Relaxed structures from a DFT study of Si on In's site at the P core of the 30° Shockley partial in InP (F-43m)

They can include metastable forms and reference structures, such as a clean host or a free molecule. Learned potentials proposed many of the starting structures, and made any amorphous part.

The defect in the dipole's cell (In287P288Si, charge +1), relaxed in r2SCAN:
576
Lattice="22.3452 -20.4671 0.9988 21.172 20.4671 -0.9253 0 0 16.707" pbc="T T T"
P 13.007 9.778 -0.397
In 29.908 10.646 -0.35
In 27.551 7.219 -0.258
P 27.515 9.779 -0.262
In 15.435 10.628 -0.269
P 17.902 6.398 -0.215
P 25.144 6.374 -0.195
In 20.324 7.236 -0.186
P 20.288 9.788 -0.204
In 22.703 10.633 -0.205
P 15.467 13.188 -0.246
P 22.704 13.189 -0.168
In 17.891 14.041 -0.172
In 25.109 14.039 -0.208
P 22.813 2.968 -0.101
In 25.222 3.818 -0.132
In 18.003 3.855 -0.134
P 17.967 16.599 -0.08
P 25.14 16.597 -0.13
In 20.389 17.47 -0.062
In 22.939 0.415 0.031
P 18.297 -3.833 0.214
In 13.522 -3.001 0.244
In 20.707 -2.986 0.176
In 27.998 -2.983 0.24
P 30.53 -7.237 0.399
P 11.221 -4.039 0.441
P 32.976 -3.745 0.371
In 11.177 -6.569 0.462
In 32.949 -6.324 0.489
P 8.739 -7.274 0.607
In 6.353 -3.002 0.718
In 35.416 -2.928 0.85
P 6.458 -0.435 0.803
In 4.102 0.464 0.96
P 42.969 -0.439 1.094
In 40.572 0.427 1.164
P 4.421 3 1.241
P 35.62 -0.395 1.278
In 6.863 3.84 1.305
P 6.928 6.391 1.423
P 10.028 -0.603 1.49
In 35.926 3.885 1.516
P 35.968 6.439 1.555
In 9.373 7.183 1.621
P 33.521 3.126 1.688
In 31.146 7.288 1.698
P 31.13 9.839 1.722
In 11.797 10.669 1.672
P 11.918 2.949 1.775
P 14.255 6.399 1.784
P 28.763 6.387 1.824
P 16.66 9.795 1.832
In 26.316 10.631 1.833
In 28.828 3.824 1.888
In 14.328 3.853 1.888
P 21.527 6.379 1.909
In 16.682 7.242 1.865
In 23.941 7.226 1.894
P 23.907 9.783 1.881
In 19.081 10.64 1.884
P 19.097 13.196 1.919
P 26.312 13.191 1.866
In 21.511 14.049 1.931
P 31.262 -0.457 1.98
P 19.19 2.979 1.974
P 26.427 2.968 1.961
In 21.606 3.824 1.98
P 21.574 16.607 2.021
In 23.984 17.471 1.987
P 24.169 -0.442 2.118
In 12.257 0.445 2.115
In 19.317 0.429 2.128
In 26.574 0.413 2.076
In 21.938 -16.618 2.249
P 16.894 -0.42 2.166
P 19.532 -17.48 2.296
P 22.005 -14.059 2.336
In 24.419 -13.209 2.345
In 21.994 -6.392 2.344
P 21.926 -3.836 2.271
In 17.092 -2.974 2.294
In 24.342 -2.993 2.277
In 33.508 0.658 2.332
In 17.198 -13.189 2.397
P 24.444 -10.651 2.376
P 17.199 -10.632 2.427
In 19.608 -9.792 2.377
In 26.864 -9.807 2.423
P 19.581 -7.234 2.362
P 26.855 -7.249 2.391
In 14.738 -6.373 2.43
P 14.68 -3.796 2.376
P 29.232 -3.844 2.362
In 9.97 -3.074 2.416
In 31.653 -2.954 2.397
In 29.28 -6.4 2.467
P 31.735 -10.707 2.565
In 12.372 -9.812 2.556
P 12.351 -7.253 2.592
P 34.165 -7.224 2.604
In 7.538 -6.423 2.703
In 36.599 -6.399 2.83
P 7.575 -3.863 2.754
In 7.845 0.457 2.75
P 36.66 -3.841 2.919
In 39.106 -3.007 3.014
P 3.008 -0.436 3.071
In 0.609 0.435 3.146
P 39.373 -0.458 3.232
In 36.981 0.374 3.347
P 8.154 2.939 3.375
P 37.101 2.96 3.568
P 10.593 6.315 3.749
In 34.772 7.272 3.658
In 10.601 3.74 3.794
In 32.379 3.986 3.803
P 32.343 6.517 3.79
P 13.01 9.793 3.784
In 29.924 10.66 3.822
In 13.008 7.225 3.854
In 27.557 7.236 3.914
P 27.524 9.794 3.913
In 15.436 10.644 3.91
P 15.458 13.204 3.932
P 15.538 2.982 4.002
P 30.035 2.965 3.964
In 17.966 3.83 4.047
In 25.22 3.821 4.042
P 17.895 6.382 3.964
P 25.152 6.378 3.98
In 20.316 7.229 3.993
P 20.291 9.785 3.973
In 22.705 10.637 3.973
P 22.719 13.197 4.008
In 17.884 14.046 4.01
In 25.127 14.054 3.969
P 25.199 16.618 4.047
In 30.12 0.385 4.108
P 22.815 2.97 4.074
P 17.948 16.603 4.109
In 20.368 17.468 4.117
P 27.728 -0.456 4.203
P 20.553 -0.433 4.206
In 15.657 0.438 4.247
In 22.958 0.417 4.191
P 23.14 -17.474 4.332
In 25.558 -16.613 4.337
In 20.71 -2.985 4.348
In 18.318 -16.625 4.394
P 25.634 -14.057 4.434
In 20.795 -13.207 4.43
P 23.205 -7.242 4.441
In 18.369 -6.387 4.448
P 18.302 -3.83 4.378
P 25.561 -3.847 4.386
In 27.984 -2.999 4.425
P 13.215 -0.417 4.357
P 18.387 -14.059 4.473
In 28.056 -13.208 4.505
P 20.81 -10.645 4.465
P 28.094 -10.649 4.521
In 15.993 -9.781 4.519
In 23.225 -9.8 4.461
P 15.959 -7.221 4.506
In 25.627 -6.403 4.469
P 32.991 -3.733 4.545
In 13.467 -2.97 4.47
P 13.598 -10.648 4.611
In 30.525 -9.807 4.634
P 30.537 -7.233 4.573
P 11.046 -3.74 4.647
In 11.105 -6.343 4.651
In 32.955 -6.316 4.664
P 8.73 -7.249 4.783
In 6.44 -2.989 4.887
In 35.459 -2.97 5.02
P 6.771 -0.431 4.958
In 4.311 0.429 5.116
In 33.594 0.652 5.131
P 42.896 -0.44 5.274
In 40.501 0.43 5.362
P 4.454 2.981 5.41
P 35.842 -0.471 5.481
In 6.886 3.819 5.464
P 6.939 6.379 5.589
In 35.953 3.896 5.673
P 35.976 6.447 5.733
In 9.366 7.21 5.805
P 33.566 3.105 5.86
In 31.137 7.296 5.896
P 31.124 9.842 5.903
In 11.798 10.678 5.851
P 11.853 2.89 5.964
In 28.814 3.827 6.03
P 14.235 6.367 5.963
P 28.755 6.389 5.997
In 16.664 7.225 6.038
P 16.652 9.783 6.004
In 26.31 10.619 6.011
P 26.297 13.175 6.05
P 19.192 2.978 6.145
P 26.416 2.966 6.135
In 14.281 3.809 6.061
P 21.528 6.377 6.085
In 23.941 7.22 6.068
P 23.903 9.776 6.058
In 19.075 10.631 6.058
P 19.096 13.188 6.091
In 21.51 14.046 6.101
In 23.984 17.479 6.143
P 31.47 -0.385 6.182
In 21.606 3.823 6.154
P 21.576 16.605 6.185
P 16.949 -0.43 6.298
P 24.13 -0.446 6.306
In 19.351 0.428 6.28
In 26.528 0.411 6.275
In 21.926 -16.615 6.425
P 19.517 -17.478 6.471
P 22.003 -14.057 6.511
In 24.416 -13.2 6.519
P 19.571 -7.228 6.543
In 21.987 -6.391 6.524
P 14.695 -3.838 6.534
P 21.912 -3.835 6.453
P 29.261 -3.824 6.535
In 17.092 -2.983 6.459
In 24.33 -2.996 6.457
In 17.202 -13.177 6.571
P 17.193 -10.617 6.608
P 24.448 -10.643 6.55
In 19.605 -9.786 6.556
In 26.871 -9.799 6.602
P 26.868 -7.24 6.567
In 14.747 -6.399 6.602
In 29.295 -6.388 6.643
In 31.683 -2.91 6.573
In 12.11 0.409 6.597
P 31.733 -10.687 6.749
In 12.369 -9.822 6.69
P 12.352 -7.268 6.676
P 34.163 -7.218 6.784
In 7.523 -6.45 6.893
In 9.923 -3.095 6.889
In 36.597 -6.399 7.021
P 7.528 -3.901 6.979
P 36.649 -3.843 7.127
In 39.088 -2.991 7.204
P 3.014 -0.426 7.167
In 7.689 0.448 7.208
In 0.614 0.437 7.265
P 39.318 -0.439 7.453
In 36.923 0.453 7.601
P 8.093 2.964 7.583
P 9.935 -0.627 7.745
P 37.102 3.01 7.757
In 34.76 7.28 7.833
P 10.58 6.32 7.93
In 10.553 3.748 7.966
In 32.365 3.901 7.951
P 32.351 6.457 7.956
In 13 7.222 8.027
P 13.008 9.79 7.96
In 29.904 10.637 8.004
P 29.999 2.998 8.128
P 17.895 6.39 8.138
In 27.548 7.213 8.096
P 27.51 9.771 8.092
In 15.437 10.634 8.086
In 22.698 10.627 8.15
P 15.468 13.193 8.109
In 25.101 14.032 8.146
In 30.175 0.449 8.21
P 15.556 2.978 8.168
In 17.971 3.842 8.213
In 25.218 3.814 8.223
P 25.14 6.369 8.16
In 20.316 7.229 8.168
P 20.284 9.782 8.15
P 22.697 13.184 8.187
In 17.892 14.044 8.182
P 25.126 16.588 8.227
P 27.78 -0.44 8.344
P 22.808 2.965 8.254
P 17.967 16.601 8.274
In 20.389 17.471 8.291
P 20.512 -0.431 8.409
In 15.847 0.447 8.412
In 22.926 0.411 8.386
P 23.143 -17.474 8.499
In 25.563 -16.614 8.497
In 20.693 -2.983 8.53
In 18.331 -16.615 8.577
P 18.391 -14.052 8.648
P 25.635 -14.058 8.601
In 20.799 -13.204 8.607
P 20.816 -10.644 8.637
In 23.23 -9.798 8.636
P 23.212 -7.24 8.613
In 18.355 -6.384 8.63
In 25.633 -6.396 8.641
P 18.28 -3.825 8.567
P 25.573 -3.84 8.555
In 27.997 -2.985 8.591
P 13.505 -0.467 8.57
In 28.062 -13.223 8.673
P 28.095 -10.66 8.699
In 15.977 -9.779 8.704
P 15.94 -7.214 8.705
P 32.977 -3.746 8.726
In 13.538 -3.027 8.655
P 13.572 -10.627 8.786
In 30.522 -9.813 8.823
P 30.533 -7.239 8.756
In 11.17 -6.576 8.818
In 32.951 -6.325 8.846
P 11.222 -4.058 8.815
P 8.732 -7.286 8.96
In 6.339 -3.01 9.071
In 35.418 -2.927 9.203
P 6.388 -0.446 9.194
In 4.055 0.468 9.331
P 42.969 -0.438 9.444
In 40.572 0.427 9.515
P 35.623 -0.395 9.63
P 4.407 3 9.6
In 6.853 3.832 9.657
P 6.923 6.383 9.786
In 35.927 3.885 9.868
P 35.968 6.439 9.905
P 9.958 -0.652 9.988
P 33.522 3.126 10.041
In 9.364 7.178 10.003
In 11.796 10.664 10.034
P 11.897 2.912 10.109
P 14.244 6.38 10.135
In 31.145 7.283 10.052
P 31.128 9.832 10.076
In 14.304 3.83 10.218
In 28.827 3.821 10.241
P 28.761 6.383 10.178
In 16.671 7.23 10.215
In 23.934 7.218 10.248
P 16.653 9.784 10.186
P 23.899 9.775 10.235
In 19.074 10.633 10.237
In 26.308 10.619 10.187
P 26.299 13.177 10.22
P 31.262 -0.457 10.332
P 19.177 2.972 10.322
P 26.427 2.965 10.313
In 21.595 3.819 10.331
P 21.52 6.373 10.264
P 19.091 13.19 10.274
In 21.505 14.044 10.285
In 23.974 17.467 10.342
In 26.575 0.411 10.426
P 21.566 16.602 10.377
P 24.171 -0.444 10.466
In 19.323 0.425 10.508
P 19.531 -17.48 10.648
In 21.937 -16.618 10.601
P 21.925 -3.838 10.618
In 24.341 -2.995 10.627
P 16.903 -0.425 10.578
In 12.193 0.412 10.583
P 22.005 -14.059 10.687
In 17.197 -13.189 10.746
In 24.419 -13.21 10.695
P 24.443 -10.651 10.727
In 19.607 -9.793 10.727
P 19.58 -7.236 10.709
P 26.855 -7.249 10.743
In 21.994 -6.394 10.694
P 29.232 -3.844 10.714
In 17.092 -2.978 10.663
In 31.653 -2.954 10.75
In 33.509 0.658 10.684
P 17.197 -10.632 10.774
In 26.864 -9.807 10.775
In 14.739 -6.379 10.811
In 29.279 -6.401 10.821
P 14.683 -3.805 10.792
In 9.947 -3.126 10.792
P 31.733 -10.71 10.937
In 12.374 -9.829 10.907
P 12.356 -7.277 10.939
P 34.164 -7.228 10.963
In 7.525 -6.446 11.056
P 7.548 -3.893 11.111
In 7.802 0.414 11.134
In 36.598 -6.401 11.186
P 36.659 -3.842 11.274
In 39.106 -3.008 11.369
P 2.978 -0.44 11.441
In 0.587 0.436 11.508
P 39.375 -0.459 11.586
In 36.982 0.374 11.701
P 8.12 2.906 11.739
P 37.1 2.96 11.921
In 34.773 7.264 12.012
In 10.57 3.66 12.126
P 10.593 6.251 12.13
P 32.343 6.514 12.144
P 13.004 9.765 12.142
In 32.38 3.983 12.157
In 13.001 7.192 12.211
In 29.921 10.649 12.177
P 15.515 2.964 12.348
P 30.035 2.965 12.317
P 17.881 6.366 12.317
P 25.15 6.376 12.333
In 20.306 7.219 12.348
In 27.556 7.232 12.268
P 20.283 9.776 12.327
P 27.521 9.789 12.266
In 15.428 10.629 12.265
In 22.699 10.629 12.328
P 15.453 13.192 12.287
In 25.121 14.046 12.323
P 22.815 2.968 12.424
In 17.958 3.814 12.398
In 25.22 3.82 12.394
P 22.713 13.19 12.363
In 17.878 14.039 12.364
P 25.189 16.61 12.402
In 22.978 0.417 12.546
In 30.122 0.384 12.461
P 17.943 16.597 12.464
In 20.363 17.464 12.474
P 27.729 -0.455 12.554
P 20.58 -0.44 12.565
P 23.132 -17.474 12.688
In 18.317 -16.626 12.746
In 25.549 -16.61 12.694
P 18.319 -3.842 12.733
P 25.562 -3.848 12.736
In 20.724 -2.992 12.704
In 15.64 0.436 12.65
P 18.386 -14.061 12.823
P 25.626 -14.055 12.79
In 20.794 -13.208 12.781
P 20.81 -10.647 12.815
In 23.225 -9.801 12.812
P 23.205 -7.243 12.791
In 18.379 -6.399 12.803
In 25.626 -6.403 12.82
In 27.984 -2.998 12.777
In 28.048 -13.207 12.86
P 28.09 -10.648 12.877
In 15.998 -9.797 12.875
P 15.971 -7.24 12.868
P 30.534 -7.232 12.93
P 32.99 -3.734 12.899
In 13.451 -2.979 12.881
P 13.6 -10.657 12.966
In 30.52 -9.805 12.997
In 11.112 -6.397 13
In 32.953 -6.317 13.019
P 11.058 -3.806 12.986
P 13.091 -0.39 12.954
P 8.726 -7.262 13.136
In 6.427 -3.005 13.242
P 6.738 -0.446 13.327
In 35.458 -2.971 13.374
In 4.291 0.428 13.477
In 33.595 0.651 13.483
P 42.886 -0.443 13.639
In 40.494 0.429 13.721
P 35.843 -0.472 13.834
P 4.446 2.98 13.766
In 6.875 3.825 13.816
P 6.931 6.381 13.944
In 35.953 3.894 14.028
P 35.976 6.445 14.09
P 33.566 3.103 14.214
In 9.364 7.19 14.165
In 11.795 10.668 14.204
P 14.21 6.304 14.322
In 31.138 7.294 14.251
P 31.126 9.84 14.259
P 11.887 2.623 14.402
In 14.293 3.736 14.44
In 28.815 3.828 14.384
P 21.53 6.378 14.438
P 28.756 6.389 14.351
In 16.644 7.193 14.392
In 23.944 7.224 14.421
P 16.64 9.756 14.358
P 23.907 9.781 14.411
In 19.064 10.617 14.412
In 26.316 10.627 14.363
P 19.091 13.177 14.445
P 26.31 13.187 14.402
P 31.47 -0.385 14.535
P 19.196 2.977 14.495
P 26.417 2.967 14.487
In 21.613 3.825 14.504
In 21.505 14.04 14.456
P 21.573 16.599 14.54
In 23.98 17.475 14.498
P 16.98 -0.445 14.644
In 19.38 0.43 14.627
In 26.537 0.412 14.629
P 24.143 -0.447 14.662
P 19.513 -17.478 14.826
In 21.922 -16.614 14.781
P 21.924 -3.84 14.808
In 17.119 -2.999 14.813
In 24.339 -2.996 14.811
P 21.998 -14.056 14.866
In 17.205 -13.186 14.925
In 24.41 -13.198 14.875
P 24.444 -10.641 14.905
In 19.609 -9.794 14.91
P 19.58 -7.236 14.898
P 26.865 -7.237 14.92
In 21.994 -6.396 14.878
P 14.723 -3.86 14.894
P 29.259 -3.82 14.888
In 31.682 -2.909 14.926
P 17.199 -10.629 14.962
In 12.374 -9.835 15.048
In 26.866 -9.797 14.956
P 12.36 -7.282 15.036
In 14.757 -6.424 14.96
In 29.291 -6.383 14.997
Si 12.13 0.382 14.954
P 31.732 -10.704 15.102
P 34.161 -7.226 15.136
In 7.537 -6.434 15.245
In 9.96 -3.102 15.187
P 7.554 -3.874 15.331
In 36.594 -6.404 15.375
P 36.647 -3.847 15.481
P 3.011 -0.43 15.529
In 7.745 0.475 15.511
In 39.085 -2.993 15.558
In 0.612 0.437 15.626
P 39.315 -0.441 15.812
P 10.094 -0.565 15.923
P 8.11 2.978 15.93
In 36.921 0.453 15.957
P 37.101 3.009 16.113
In 34.76 7.279 16.19
In 10.583 3.687 16.348
In 32.365 3.901 16.305
P 10.595 6.27 16.264
P 32.352 6.457 16.311
In 13 7.209 16.382
P 15.587 3 16.543
P 29.999 2.999 16.482
In 30.177 0.45 16.565
P 13.445 -0.371 16.667
P 27.781 -0.438 16.702
In 15.856 0.476 16.71
P 20.529 -0.433 16.757
P 23.141 -17.474 16.853
In 18.33 -16.616 16.934
In 25.56 -16.613 16.854
P 25.575 -3.839 16.912
P 18.391 -14.054 17.005
P 25.63 -14.057 16.956
In 20.798 -13.204 16.964
In 28.055 -13.219 17.027
P 20.816 -10.645 16.995
In 23.23 -9.797 16.993
P 23.214 -7.24 16.971
In 18.365 -6.392 16.984
In 25.633 -6.395 16.997
P 28.091 -10.656 17.05
P 13.573 -10.627 17.148
In 15.983 -9.794 17.058
P 15.954 -7.232 17.056
In 30.52 -9.809 17.168
